Relaxed surfaces of SbNa3Te3 (P213)

Miller indices refer to the conventional cell with roughly a = 9.5 Å. A slab's termination, or an adsorbate's site, needn't be the most stable one. Unless it was free, the lattice is the bulk crystal's, which may come from another functional.

A (110) slab (24 Na, 8 Sb and 24 Te atoms), relaxed in r2SCAN+rVV10:
56
Lattice="9.5304 0 0 0 13.4781 0 0 0 28.152" pbc="T T F"
Te 5.969 1.918 7.412
Na 3.188 3.1 8.199
Te 0.103 4.104 8.266
Te 4.656 10.818 8.294
Sb 7.317 10.102 8.384
Na 8.796 1.087 8.883
Sb 6.945 3.952 8.996
Na 4.249 7.841 9.267
Na 1.687 11.276 9.372
Na 5.457 0.049 9.896
Te 7.252 7.749 9.87
Te 2.319 0.753 10.027
Na 0.601 6.57 10.055
Te 8.272 11.82 10.399
Te 3.568 5.142 10.724
Na 0.688 3.289 11.363
Te 7.139 2.533 11.481
Na 5.417 10.192 11.454
Te 2.34 9.098 11.567
Na 6.353 5.55 12.298
Na 8.774 9.146 12.319
Na 4.12 2.428 12.403
Sb 1.989 12.928 12.486
Sb 2.732 6.677 12.947
Te 0.068 5.844 13.211
Te 4.664 12.671 13.279
Na 7.975 0.05 13.471
Te 1.26 1.639 14.059
Te 6.025 8.47 14.093
Na 3.21 10.059 14.681
Te 4.833 4.264 14.941
Te 9.43 10.916 14.873
Sb 7.497 3.431 15.205
Na 8.885 7.68 15.749
Sb 6.754 10.659 15.666
Na 4.009 0.962 15.833
Na 1.588 4.558 15.854
Te 7.105 1.011 16.585
Te 2.374 7.575 16.671
Na 0.652 13.395 16.698
Na 5.453 6.82 16.789
Te 8.333 4.967 17.428
Te 3.507 11.766 17.753
Na 5.366 3.539 18.097
Te 7.084 9.356 18.125
Te 2.486 2.359 18.282
Na 0.691 10.06 18.256
Na 6.452 12.311 18.78
Na 9.014 2.268 18.885
Sb 2.179 6.157 19.156
Na 4.031 9.022 19.269
Sb 2.552 0.006 19.768
Te 4.869 6.004 19.886
Te 9.421 12.768 19.858
Na 7.954 7.008 19.953
Te 1.204 8.191 20.74

A (100) slab (24 Na, 8 Sb and 24 Te atoms), relaxed in r2SCAN+rVV10:
56
Lattice="9.5304 0 0 0 9.5304 0 0 0 33.731" pbc="T T F"
Te 2.6 6.101 7.264
Na 3.723 8.967 7.887
Na 5.456 5.292 8.176
Te 4.775 2.278 8.553
Na 1.684 3.427 8.905
Sb 7.449 1.976 9.317
Te 8.289 4.631 9.56
Te 1.154 9.439 9.664
Sb 2.103 6.797 9.898
Te 4.784 7.22 10.722
Na 8.042 7.956 10.685
Na 4.007 0.736 11.339
Na 5.425 4.105 11.466
Te 7.13 1.285 12.012
Te 2.368 3.551 12.181
Na 0.663 0.641 12.737
Na 8.792 4.046 12.756
Te 9.46 7.104 13.378
Na 3.248 6.367 13.548
Sb 6.792 7.53 14.146
Te 3.535 0.079 14.453
Te 5.999 4.859 14.499
Sb 2.745 2.751 14.842
Na 6.308 1.563 15.336
Te 0.074 2.342 15.599
Na 0.748 8.783 16.129
Na 8.887 5.4 16.203
Te 7.184 8.29 16.815
Te 2.418 6.006 16.916
Na 4.122 8.895 17.528
Na 5.513 5.512 17.602
Te 4.839 2.423 18.132
Na 1.543 3.202 18.395
Sb 7.511 2.015 18.889
Te 1.234 9.436 19.232
Te 8.3 4.686 19.278
Sb 2.027 6.766 19.585
Na 8.014 7.928 20.183
Te 4.695 7.192 20.353
Na 4.027 0.719 20.975
Na 5.428 4.124 20.994
Te 7.133 1.214 21.55
Te 2.365 3.481 21.719
Na 0.66 0.661 22.265
Na 8.772 4.029 22.392
Na 3.276 6.34 23.046
Te 0.019 7.076 23.009
Sb 6.869 7.499 23.833
Te 5.919 4.857 24.067
Te 3.524 0.135 24.171
Sb 2.684 2.79 24.414
Na 6.449 1.338 24.826
Te 0.01 2.487 25.178
Na 0.691 9.004 25.555
Na 8.488 5.328 25.844
Te 7.366 8.195 26.467

A (111) slab (24 Na, 8 Sb and 24 Te atoms), relaxed in r2SCAN+rVV10 with the first 20 atoms held:
56
Lattice="13.4781 0 0 6.739 11.6724 0 0 0 24.7954" pbc="T T F"
Na 12.56 3.361 10.384
Na 17.766 9.197 10.384
Na 10.109 10.787 10.384
Te 10.936 0.562 11.389
Te 1.758 1.921 11.389
Te 7.524 9.19 11.389
Na 15.662 5.151 11.65
Na 10.109 7.206 11.65
Na 14.664 10.988 11.65
Na 6.739 3.891 11.883
Te 12.651 5.321 12.912
Te 16.023 8.296 12.912
Te 11.76 9.728 12.912
Na 4.42 1.339 13.081
Na 10.109 3.158 13.081
Na 5.689 7.175 13.081
Na 0 0 13.587
Te 7.564 1.554 14.194
Te 4.303 4.345 14.194
Te 8.351 5.774 14.194
Te 2.669 0.34 7.46
Te 11.849 2.142 7.46
Te 5.699 9.191 7.46
Na 11.4 5.241 7.767
Na 16.717 7.252 7.767
Na 12.317 10.851 7.767
Na 6.739 3.891 8.543
Te 14.373 5.448 8.746
Te 11.009 8.173 8.746
Te 15.051 9.724 8.746
Na 0 0 9.101
Sb 9.723 1.67 9.093
Sb 3.324 2.417 9.093
Sb 7.17 7.585 9.093
Sb 13.478 7.782 9.987
Te 5.807 1.418 10.11
Te 9.347 4.32 10.11
Te 5.063 5.935 10.11
Sb 13.953 3.615 14.688
Sb 9.632 9.454 14.688
Sb 16.849 10.276 14.688
Na 13.478 7.782 14.787
Sb 6.739 3.891 15.473
Te 2.676 0.443 15.66
Te 11.756 2.096 15.66
Te 5.785 9.133 15.66
Na 11.198 5.366 15.819
Na 16.71 7.015 15.819
Na 12.526 10.964 15.819
Na 9.119 1.038 16.773
Na 3.078 3.256 16.773
Na 8.02 7.379 16.773
Te 14.303 5.303 16.909
Te 10.919 8.306 16.909
Te 15.212 9.736 16.909
Na 0 0 17.069

A (211) slab (36 Na, 12 Sb and 36 Te atoms), relaxed in r2SCAN+rVV10 with the first 32 atoms held:
84
Lattice="13.4781 0 0 0 16.5072 0 0 0 28.1448" pbc="T T F"
Te 5.087 2.154 11.694
Te 1.612 6.133 11.668
Te 5.021 10.288 11.778
Sb 0 3.918 12.284
Na 6.739 16.132 12.753
Na 6.739 7.825 12.905
Na 2.183 0.891 12.953
Na 4.42 13.327 13.032
Na 4.288 5.128 13.108
Na 0 11.896 13.062
Sb 2.858 9.42 13.343
Na 10.109 2.828 13.638
Na 10.109 6.627 13.638
Sb 10.109 10.256 13.638
Na 10.109 15.042 13.638
Te 7.524 4.786 14.053
Te 12.545 8.938 14.092
Te 12.651 0.63 14.2
Te 7.564 13.159 14.152
Na 1.186 6.394 14.899
Na 5.689 2.322 14.977
Te 2.585 11.635 15.046
Te 4.197 7.656 15.068
Na 5.821 10.63 15.053
Te 4.303 15.791 15.083
Te 2.545 3.435 15.192
Sb 0.512 14.923 15.288
Te 8.497 8.938 15.521
Te 8.351 0.63 15.559
Te 11.826 13.159 15.585
Te 11.76 4.786 15.669
Sb 6.739 14.923 16.174
Te 2.612 13.891 7.468
Te 11.995 15.809 8.081
Na 0.114 13.285 9.219
Na 11.434 2.26 9.323
Sb 9.704 15.052 9.337
Na 6.677 0.612 9.534
Sb 3.319 15.472 9.538
Na 11.273 10.56 9.634
Na 3.241 12.058 9.869
Na 3.294 4.09 9.983
Na 3.062 8.364 10.03
Te 0.695 10.308 10.23
Te 0.892 2.162 10.318
Te 5.724 6.189 10.31
Te 5.822 14.333 10.32
Te 9.34 0.695 11.146
Na 12.559 7.742 11.139
Na 7.749 11.884 11.094
Te 11.056 4.801 11.197
Te 10.698 13.129 11.164
Na 12.665 16.113 11.164
Sb 7.155 4.07 11.341
Te 9.257 8.901 11.36
Te 1.803 14.486 11.756
Na 0.022 10.615 16.625
Na 6.729 6.251 16.738
Na 9.049 11.939 16.661
Na 13.471 2.379 16.831
Na 11.166 7.919 16.922
Na 11.169 16.352 16.865
Sb 9.605 4 17.264
Na 3.126 13.607 17.411
Na 3.254 1.219 17.525
Sb 3.405 4.706 17.529
Na 3.373 9.589 17.63
Te 5.795 3.271 18.032
Te 0.771 15.817 17.955
Te 0.649 7.719 18.093
Te 6.202 11.712 18.126
Na 8.03 1.222 18.543
Sb 7.44 9.324 18.578
Na 12.671 13.213 18.739
Na 12.49 5.068 18.904
Te 10.913 10.575 18.93
Te 10.886 2.178 18.988
Te 9.477 6.234 18.958
Te 5.309 7.693 19.326
Te 1.765 3.543 19.452
Te 1.661 11.576 19.526
Sb 13.283 9.6 20.031
Na 6.912 5.216 20.149
Na 2.489 6.513 20.167

A (221) slab (48 Na, 16 Sb and 48 Te atoms), relaxed in r2SCAN+rVV10 with the first 52 atoms held:
112
Lattice="13.4781 0 0 6.739 20.2171 0 0 0 29.3845" pbc="T T F"
Te 12.651 8.701 11.786
Te 18.565 17.484 12.038
Sb 16.848 13.99 12.124
Na 7.925 2.579 12.206
Te 0.785 0.778 12.444
Sb 9.597 13.137 12.365
Na 10.109 6.666 12.537
Te 9.324 15.929 12.477
Te 8.351 9.486 12.896
Na 13.478 11.582 12.929
Na 4.42 4.916 13.032
Na 12.56 15.112 13.064
Na 10.109 19.157 13.235
Te 4.303 8.111 13.285
Te 5.806 13.176 13.256
Te 5.021 1.711 13.764
Na 15.662 17.18 13.795
Na 13.478 3.765 13.883
Te 7.564 5.425 14.045
Sb 13.99 7.521 13.953
Te 9.284 0.332 14.154
Na 16.848 11.027 14.219
Te 15.236 14 14.422
Na 6.739 16.03 14.362
Na 19.167 19.517 14.621
Sb 6.739 8.033 14.677
Na 11.027 9.497 14.652
Te 10.936 12.693 14.792
Te 12.651 17.686 14.963
Te 11.826 6.252 15.214
Sb 10.109 2.758 15.301
Na 7.925 11.564 15.383
Sb 2.858 1.905 15.542
Te 14.263 9.763 15.621
Te 2.585 4.697 15.654
Na 10.109 15.651 15.714
Na 6.739 0.35 16.106
Te 8.351 18.471 16.073
Na 5.821 3.881 16.24
Na 17.898 13.901 16.209
Te 12.545 1.944 16.433
Na 3.37 7.925 16.412
Te 17.781 17.097 16.462
Te 5.021 10.696 16.94
Na 8.922 5.948 16.971
Na 13.478 12.75 17.06
Sb 13.99 16.506 17.13
Te 7.564 14.41 17.221
Te 9.284 9.318 17.33
Na 16.848 20.012 17.396
Na 13.478 4.799 17.539
Te 8.497 2.769 17.599
Te 11.939 4.386 7.508
Te 2.598 2.452 7.963
Na 5.536 1.451 8.492
Te 19.152 19.991 8.654
Sb 3.359 4.887 8.919
Sb 9.731 4.403 9.067
Te 9.281 7.166 9.469
Na 16.7 18.165 9.494
Na 13.403 2.669 9.609
Te 8.24 0.516 9.775
Na 12.457 6.17 9.917
Na 11.407 16.139 9.959
Na 10.373 9.981 10.13
Te 5.731 4.144 10.199
Te 10.987 19.211 10.158
Te 11.635 12.904 10.521
Sb 7.173 18.874 10.617
Na 15.622 8.27 10.902
Te 14.355 16.556 10.883
Na 3.31 2.01 11.015
Te 16.119 11.538 11.018
Na 6.737 15.17 11.038
Te 15.18 5.176 11.229
Na 6.846 6.804 11.203
Na 10.996 0.665 11.393
Sb 13.444 19.169 11.474
Te 10.87 3.756 11.685
Na 5.59 10.538 11.698
Na 11.171 18.449 17.747
Na 12.538 8.259 17.803
Sb 6.751 17.009 17.81
Te 4.198 1.317 17.985
Te 5.942 6.369 18.13
Na 1.215 0.705 18.266
Te 11.804 15.284 18.443
Sb 10.14 11.674 18.541
Sb 16.339 10.879 18.738
Te 16.133 13.719 18.867
Te 14.37 18.726 18.875
Na 3.433 4.247 19.09
Na 11.157 3.051 19.224
Na 6.713 9.207 19.297
Na 16.615 16.685 19.286
Te 15.256 7.009 19.389
Na 5.801 12.605 19.429
Te 11.131 6.074 19.65
Te 12.584 10.846 19.721
Na 9.142 14.614 19.849
Na 6.533 1.772 19.926
Te 14.081 2.966 20.39
Sb 7.353 5.362 20.418
Na 13.51 13.655 20.445
Na 9.986 8.832 20.684
Te 8.521 11.805 20.81
Sb 13.48 5.577 21.048
Na 4.508 7.109 21.08
Te 4.13 10.401 21.15
Na 14.743 9.286 21.334
Te 5.266 3.972 21.628
Te 7.455 7.651 21.952

A (201) slab (36 Na, 12 Sb and 36 Te atoms), relaxed in r2SCAN+rVV10 with the first 46 atoms held:
84
Lattice="9.5304 0 0 0 21.3107 0 0 0 29.8569" pbc="T T F"
Te 8.286 0.986 11.724
Te 0.075 9.056 11.671
Na 3.221 13.477 11.672
Te 6.01 11.775 11.791
Te 9.456 14.336 11.767
Na 4.116 5.522 12.022
Te 7.119 18.195 12.221
Sb 6.786 14.337 12.636
Na 0.649 17.339 12.603
Sb 2.021 2.711 12.959
Na 5.414 21.02 12.992
Te 2.354 20.164 13.373
Na 8.881 11.526 13.573
Te 4.69 2.713 13.828
Te 1.245 5.273 13.804
Na 7.987 3.572 13.923
Te 4.84 7.993 13.923
Te 3.521 16.063 13.871
Na 8.788 20.314 14.195
Sb 7.51 7.297 14.443
Te 2.411 11.735 14.487
Na 1.544 8.584 14.553
Na 5.508 10.987 14.859
Na 0.743 14.585 14.998
Na 6.309 16.989 15.304
Te 7.176 13.838 15.37
Sb 2.744 18.276 15.414
Na 4.023 5.258 15.662
Na 3.221 0.69 15.934
Te 0.075 17.58 15.934
Te 9.456 1.549 16.029
Te 8.286 9.51 15.986
Te 6.01 20.3 16.053
Na 4.116 14.047 16.284
Te 7.119 5.409 16.484
Sb 6.786 1.551 16.898
Na 0.649 4.552 16.865
Sb 2.021 11.235 17.221
Na 5.414 8.234 17.254
Te 2.354 7.378 17.635
Na 8.881 20.051 17.835
Te 3.521 3.276 18.133
Te 4.69 11.237 18.09
Te 1.245 13.798 18.066
Na 7.987 12.096 18.185
Te 4.84 16.517 18.185
Te 6.04 3.662 7.538
Te 0.155 5.995 7.604
Na 3.27 5.092 7.901
Na 1.195 8.822 8.257
Sb 7.024 6.068 8.444
Te 2.2 11.702 9.083
Na 8.787 3.239 9.266
Te 3.741 7.69 9.689
Te 4.704 20.767 9.744
Na 8.81 11.824 10.15
Te 2.321 3.199 10.22
Sb 7.343 20.106 10.198
Na 5.486 2.508 10.469
Na 1.662 0.205 10.608
Na 0.769 6.14 10.753
Sb 2.733 9.904 11.118
Te 7.209 5.344 11.196
Na 6.387 8.464 11.171
Na 4.179 18.213 11.578
Na 8.945 7.36 18.278
Sb 7.498 15.669 18.739
Na 1.622 17.108 18.686
Te 2.444 20.229 18.66
Na 5.534 19.433 19.104
Na 6.427 4.057 19.249
Na 0.721 1.754 19.388
Te 7.086 1.063 19.637
Sb 2.578 5.467 19.659
Na 4.044 13.749 19.707
Te 9.469 4.806 20.112
Te 8.507 17.883 20.168
Na 4.022 1.024 20.591
Te 6.965 13.87 20.773
Sb 2.259 19.505 21.413
Na 5.96 16.751 21.6
Na 8.036 20.48 21.955
Te 1.275 0.6 22.319
Te 4.921 19.578 22.253

A (211) slab (36 Na, 12 Sb and 36 Te atoms), relaxed in r2SCAN+rVV10 with the first 40 atoms held:
84
Lattice="13.4781 0 0 0 16.5072 0 0 0 28.4668" pbc="T T F"
Na 7.925 11.896 12
Te 9.324 0.63 12.147
Na 12.428 7.825 12.078
Te 11.042 4.786 12.184
Te 10.936 13.159 12.169
Na 12.56 16.132 12.154
Te 9.284 8.938 12.292
Sb 7.251 3.918 12.389
Te 1.758 14.44 12.622
Te 5.087 2.154 12.686
Te 1.612 6.133 12.66
Te 5.021 10.288 12.77
Sb 0 3.918 13.275
Na 6.739 16.132 13.744
Na 2.183 0.891 13.945
Na 6.739 7.825 13.897
Na 4.42 13.327 14.023
Na 4.288 5.128 14.1
Na 0 11.896 14.054
Sb 2.858 9.42 14.334
Na 10.109 2.828 14.63
Na 10.109 6.627 14.63
Sb 10.109 10.256 14.63
Na 10.109 15.042 14.63
Te 7.524 4.786 15.045
Te 12.545 8.938 15.084
Te 7.564 13.159 15.144
Te 12.651 0.63 15.192
Na 1.186 6.394 15.89
Na 5.689 2.322 15.969
Na 5.821 10.63 16.045
Te 2.585 11.635 16.038
Te 4.197 7.656 16.06
Te 4.303 15.791 16.074
Te 2.545 3.435 16.183
Sb 0.512 14.923 16.28
Te 8.497 8.938 16.513
Te 8.351 0.63 16.551
Te 11.826 13.159 16.576
Te 11.76 4.786 16.661
Te 11.918 11.581 7.663
Sb 0.095 9.532 8.266
Te 2.723 13.89 8.362
Te 11.822 7.413 8.917
Te 11.975 15.984 9.006
Na 0.016 13.285 9.769
Na 13.442 5.178 10.04
Na 9.061 6.691 10.168
Na 11.259 2.173 10.326
Sb 9.816 14.975 10.313
Na 11.135 10.533 10.36
Na 6.68 0.536 10.497
Sb 3.358 15.43 10.478
Na 3.354 12.084 10.752
Na 3.44 4.053 10.977
Na 3.373 8.249 11.043
Te 0.888 10.156 10.984
Te 5.978 6.085 11.104
Te 0.844 2.287 11.159
Te 5.847 14.29 11.342
Sb 6.74 14.943 17.125
Na 13.403 10.575 17.656
Na 9.307 11.708 17.674
Na 13.453 2.428 17.83
Na 11.144 16.338 17.896
Na 6.969 6.127 18.113
Na 11.091 7.868 18.085
Sb 9.636 4.018 18.333
Na 3.007 9.33 18.444
Na 2.966 13.75 18.358
Na 3.251 1.276 18.531
Sb 3.221 4.689 18.677
Te 5.701 3.387 18.93
Te 0.731 15.839 18.919
Te 0.596 7.595 19.08
Na 7.946 1.499 19.655
Na 12.843 13.173 19.829
Te 10.908 2.129 19.969
Te 9.427 6.167 20.043
Te 11.115 10.596 20.014
Na 12.482 5.038 20.193
Te 1.632 3.288 20.385
Te 1.935 11.514 20.361
Sb 0.028 9.558 20.997

A (111) slab (24 Na, 8 Sb and 24 Te atoms), relaxed in r2SCAN+rVV10 with the first 21 atoms held:
56
Lattice="13.4781 0 0 6.739 11.6724 0 0 0 25.5918" pbc="T T F"
Sb 0 0 11.039
Te 12.545 5.335 11.071
Te 16.063 8.197 11.071
Te 11.826 9.813 11.071
Na 4.288 1.415 11.413
Na 10.109 3.005 11.413
Na 5.821 7.252 11.413
Te 7.524 1.408 12.418
Te 4.197 4.453 12.418
Te 8.497 5.812 12.418
Na 14.664 3.206 12.679
Na 8.922 9.042 12.679
Na 16.848 11.097 12.679
Na 13.478 7.782 12.912
Te 2.545 0.514 13.942
Te 11.76 1.947 13.942
Te 5.912 9.211 13.942
Na 11.159 5.23 14.11
Na 16.848 7.049 14.11
Na 12.428 11.066 14.11
Na 6.739 3.891 14.616
Na 0 0 7.722
Te 5.694 1.462 8.47
Te 9.365 4.2 8.47
Te 5.158 6.01 8.47
Na 12.274 3.264 8.868
Na 17.992 8.998 8.868
Na 10.168 11.083 8.868
Na 13.478 7.782 9.518
Te 11.067 0.398 9.61
Te 1.55 1.889 9.61
Te 7.6 9.386 9.61
Sb 16.495 5.531 10.106
Sb 10.02 6.294 10.106
Sb 13.919 11.52 10.106
Na 6.739 3.891 10.222
Te 14.199 5.431 15.35
Te 11.082 8.333 15.35
Te 15.153 9.581 15.35
Sb 9.611 1.696 15.746
Sb 3.402 2.501 15.746
Sb 7.204 7.475 15.746
Na 0 0 15.84
Te 5.801 1.354 16.545
Te 9.406 4.347 16.545
Te 5.011 5.972 16.545
Sb 13.478 7.782 16.63
Na 12.473 3.207 16.925
Na 17.943 9.199 16.925
Na 10.018 10.939 16.925
Te 10.938 0.538 17.927
Te 1.736 1.931 17.927
Na 15.987 4.89 17.884
Na 9.719 7.054 17.884
Te 7.544 9.204 17.927
Na 14.727 11.4 17.884

A (320) slab (48 Na, 16 Sb and 48 Te atoms), relaxed in r2SCAN+rVV10 with the first 50 atoms held:
112
Lattice="9.5304 0 0 0 34.3625 0 0 0 27.2036" pbc="T T F"
Te 7.119 19.256 11.292
Na 8.788 6.9 11.413
Sb 2.744 4.525 11.46
Te 1.245 33.684 11.541
Te 0.075 3.663 11.566
Te 9.456 29.346 11.625
Te 3.521 16.586 11.666
Na 8.881 26.011 11.799
Te 7.176 13.91 11.864
Na 0.743 14.744 11.911
Sb 2.021 10.732 12.18
Sb 6.786 28.917 12.381
Na 5.508 24.905 12.649
Te 2.411 25.739 12.697
Na 4.116 13.638 12.761
Te 4.69 10.303 12.935
Te 8.286 23.063 12.894
Te 4.84 1.623 12.994
Te 6.01 5.965 13.019
Sb 7.51 0.761 13.1
Na 4.023 32.749 13.147
Te 2.354 20.393 13.269
Na 7.987 11.001 13.443
Na 6.309 16.679 13.369
Na 5.414 21.326 13.362
Na 1.544 1.824 13.834
Na 3.221 7.502 13.76
Na 0.649 31.539 13.841
Te 7.119 32.472 13.935
Sb 2.744 17.742 14.104
Na 8.788 20.116 14.057
Te 1.245 12.538 14.185
Te 0.075 16.879 14.209
Te 9.456 8.2 14.269
Te 3.521 29.802 14.309
Na 8.881 4.865 14.443
Te 7.176 27.126 14.507
Na 0.743 27.96 14.554
Sb 2.021 23.948 14.823
Sb 6.786 7.771 15.024
Na 5.508 3.759 15.292
Te 2.411 4.593 15.34
Na 4.116 26.854 15.404
Te 8.286 1.917 15.538
Te 4.84 14.84 15.637
Te 4.69 23.519 15.578
Sb 7.51 13.978 15.743
Te 6.01 19.182 15.662
Na 4.023 11.603 15.79
Te 2.354 33.61 15.912
Te 2.539 33.966 7.45
Sb 7.399 8.637 7.67
Te 4.744 9.362 7.725
Te 5.982 14.103 7.754
Na 4.342 6.276 8.092
Te 7.362 6 8.632
Na 3.209 15.179 8.71
Na 0.74 5.089 8.753
Na 1.728 9.713 8.808
Te 3.483 3.405 8.996
Te 0.108 16.095 9.035
Na 8.793 13.015 9.075
Na 0.978 1.379 9.364
Sb 2.228 32.053 9.363
Sb 6.948 15.798 9.719
Na 5.507 11.793 9.824
Na 4.165 0.327 10.048
Te 8.315 9.934 9.983
Te 2.357 12.472 10.036
Te 4.698 22.676 10.379
Te 4.814 31.604 10.36
Sb 7.346 21.935 10.482
Te 6.024 27.095 10.467
Te 2.371 7.182 10.584
Na 5.479 8.204 10.717
Na 4.17 19.609 10.71
Na 6.207 3.71 10.833
Na 8.063 31.94 10.835
Na 0.524 18.236 11.248
Na 3.385 28.69 11.155
Na 1.712 23.001 11.579
Na 6.477 29.864 15.625
Na 5.29 0.267 15.955
Na 8.15 24.175 16.048
Na 1.442 14.793 16.371
Na 3.297 20.925 16.369
Na 0.714 10.299 16.486
Na 8.936 33.256 16.494
Te 7.137 11.321 16.619
Te 1.259 25.77 16.737
Sb 2.581 30.931 16.722
Te 0.048 21.261 16.843
Te 9.463 30.19 16.824
Te 7.122 6.031 17.168
Te 3.55 8.568 17.22
Na 8.93 18.176 17.156
Na 0.742 6.71 17.38
Sb 2.183 2.705 17.484
Na 5.743 17.124 17.84
Sb 6.993 20.812 17.84
Na 4.028 5.488 18.128
Te 4.873 2.408 18.169
Te 8.248 15.098 18.207
Na 6.493 8.79 18.396
Na 7.974 3.324 18.493
Na 5.506 13.413 18.45
Te 2.597 12.503 18.571
Na 9.108 12.227 19.111
Te 1.217 4.4 19.449
Te 9.509 9.141 19.479
Sb 2.634 9.865 19.533
Te 7.304 18.899 19.754

A (210) slab (36 Na, 12 Sb and 36 Te atoms), relaxed in r2SCAN+rVV10 with the first 40 atoms held:
84
Lattice="9.5304 0 0 0 21.3107 0 0 0 29.5751" pbc="T T F"
Te 2.411 11.145 11.672
Na 5.414 6.684 11.786
Sb 6.786 14.337 11.753
Te 0.075 2.166 12.074
Sb 2.744 3.035 12.076
Na 8.788 5.397 12.324
Na 4.023 18.045 12.989
Sb 7.51 20.407 13.236
Te 4.84 21.276 13.238
Na 0.649 16.758 13.527
Sb 2.021 9.104 13.56
Te 7.176 12.297 13.641
Te 7.119 17.672 13.736
Te 6.01 4.27 13.802
Na 0.743 13.119 13.791
Te 3.521 14.976 13.776
Na 1.544 0.06 14.097
Te 4.69 8.585 14.256
Na 4.116 11.915 14.497
Na 3.221 5.703 14.728
Na 7.987 9.215 14.847
Na 8.881 3.002 15.078
Te 9.456 6.333 15.319
Na 6.309 14.858 15.478
Na 5.508 1.799 15.784
Te 1.245 10.647 15.773
Te 2.354 18.556 15.839
Te 8.286 21.252 15.799
Te 2.411 2.621 15.934
Sb 6.786 5.813 16.015
Na 5.414 19.47 16.048
Te 0.075 14.953 16.337
Sb 2.744 15.821 16.339
Na 8.788 18.183 16.587
Na 4.023 9.521 17.251
Sb 7.51 11.883 17.499
Te 4.84 12.751 17.501
Sb 2.021 0.58 17.822
Na 0.649 8.234 17.79
Te 7.176 3.773 17.903
Te 2.507 19.948 7.488
Sb 7.401 7.566 8.842
Na 4.334 5.17 8.902
Te 4.742 8.259 8.968
Sb 2.229 17.805 9.128
Te 7.346 4.82 9.446
Te 3.474 2.219 9.49
Na 0.727 3.928 9.458
Na 0.959 0.176 9.633
Te 5.966 12.819 9.602
Na 1.754 8.567 10.114
Te 4.835 17.303 10.085
Na 4.139 20.388 10.171
Na 3.407 14.478 10.427
Na 8.039 17.517 10.652
Na 8.8 11.72 10.756
Te 9.501 14.808 11.098
Te 8.329 8.546 11.301
Na 6.207 2.315 11.354
Na 5.502 10.354 11.409
Te 2.35 5.765 11.52
Te 1.167 19.096 11.474
Te 7.116 9.152 18.055
Te 5.932 17.132 18.101
Na 0.737 4.563 18.166
Na 1.442 12.603 18.222
Te 3.564 6.372 18.274
Te 4.735 0.11 18.477
Na 4.034 3.197 18.819
Na 3.274 18.711 18.924
Na 8.172 0.44 19.148
Na 8.904 15.841 19.404
Na 6.52 6.35 19.461
Te 0.07 18.925 19.491
Na 5.724 14.741 19.942
Te 1.2 2.099 19.973
Te 2.581 10.098 20.129
Na 5.492 10.989 20.117
Te 8.239 12.698 20.086
Sb 6.994 18.423 20.447
Te 9.507 6.658 20.607
Sb 2.636 7.351 20.733
Na 9.099 9.747 20.673
Te 7.272 16.28 22.087

A (301) slab (48 Na, 16 Sb and 48 Te atoms), relaxed in r2SCAN+rVV10 with the first 62 atoms held:
112
Lattice="9.5304 0 0 0 30.1379 0 0 0 30.5591" pbc="T T F"
Na 4.116 6.713 11.923
Na 8.788 21.664 11.982
Te 8.286 2.18 12.269
Te 3.521 17.409 12.263
Na 4.023 28.063 12.55
Na 8.881 12.876 12.609
Sb 2.021 4.063 13.248
Te 7.119 28.329 13.342
Te 9.456 24.443 13.438
Te 4.84 9.428 13.456
Te 2.411 13.212 13.484
Na 6.309 18.529 13.55
Sb 2.744 19.819 13.477
Na 3.221 23.58 13.465
Na 0.743 16.106 13.587
Na 5.414 1.096 13.705
Te 1.245 6.719 13.722
Te 6.01 21.912 13.823
Na 0.649 27.535 13.84
Na 1.544 10.102 13.996
Na 5.508 12.525 13.959
Te 4.69 4.188 14.108
Na 7.987 5.051 14.08
Sb 7.51 8.812 14.068
Te 7.176 15.419 14.061
Te 0.075 19.203 14.09
Te 2.354 0.302 14.204
Sb 6.786 24.568 14.297
Na 4.116 15.755 14.937
Na 8.788 0.568 14.996
Te 8.286 11.222 15.283
Te 3.521 26.451 15.276
Na 4.023 6.967 15.563
Na 8.881 21.918 15.622
Sb 2.021 13.104 16.262
Te 7.119 7.232 16.356
Na 3.221 2.483 16.479
Te 9.456 3.347 16.451
Te 4.84 18.47 16.469
Te 2.411 22.254 16.498
Sb 2.744 28.86 16.491
Na 0.743 25.148 16.601
Na 6.309 27.57 16.563
Na 5.414 10.138 16.719
Te 1.245 15.76 16.736
Te 6.01 0.816 16.837
Na 0.649 6.438 16.854
Na 1.544 19.144 17.009
Na 5.508 21.566 16.972
Te 4.69 13.229 17.122
Na 7.987 14.092 17.094
Sb 7.51 17.854 17.082
Te 7.176 24.46 17.075
Te 0.075 28.244 17.104
Te 2.354 9.344 17.217
Sb 6.786 3.472 17.311
Na 8.788 9.609 18.01
Na 4.116 24.796 17.95
Te 3.521 5.354 18.29
Te 8.286 20.263 18.297
Na 8.881 0.821 18.636
Na 4.023 16.008 18.577
Te 0.129 6.521 7.476
Te 6.014 4.213 7.745
Na 1.107 9.423 7.7
Na 3.246 5.681 7.89
Te 2.137 12.372 8.063
Sb 6.998 6.725 8.291
Na 8.803 12.837 9.15
Te 3.681 8.513 9.301
Na 8.769 4.052 9.524
Sb 2.649 10.909 10.355
Na 3.072 14.42 10.437
Te 9.482 15.597 10.431
Te 4.68 0.335 10.522
Te 2.311 4.158 10.468
Na 0.74 7.156 10.581
Na 6.325 9.521 10.641
Te 5.992 12.987 10.701
Na 5.467 3.484 10.807
Na 1.075 18.499 10.781
Te 9.511 10.194 11.014
Te 7.186 6.421 11.119
Sb 7.332 29.927 11.074
Te 2.255 21.395 11.218
Na 1.663 1.253 11.28
Sb 6.823 15.593 11.29
Na 6.428 6.282 19.279
Te 7.02 16.278 19.341
Sb 2.058 22.08 19.269
Te 2.421 1.114 19.44
Sb 2.567 7.745 19.485
Te 4.746 27.479 19.546
Na 0.702 4.05 19.752
Na 5.84 19.174 19.778
Te 1.226 24.685 19.858
Na 1.56 28.151 19.918
Na 5.506 0.379 19.979
Te 9.445 7.2 20.037
Te 7.076 3.376 20.091
Te 4.716 22.075 20.128
Na 7.838 23.252 20.122
Sb 7.414 26.764 20.204
Na 4.004 3.483 21.035
Te 8.446 29.159 21.258
Na 4.038 24.835 21.409
Sb 2.233 0.809 22.268
Te 6.903 25.3 22.496
Na 8.011 1.854 22.669
Te 1.249 3.322 22.815
Na 5.873 28.249 22.859
Te 4.894 1.014 23.083
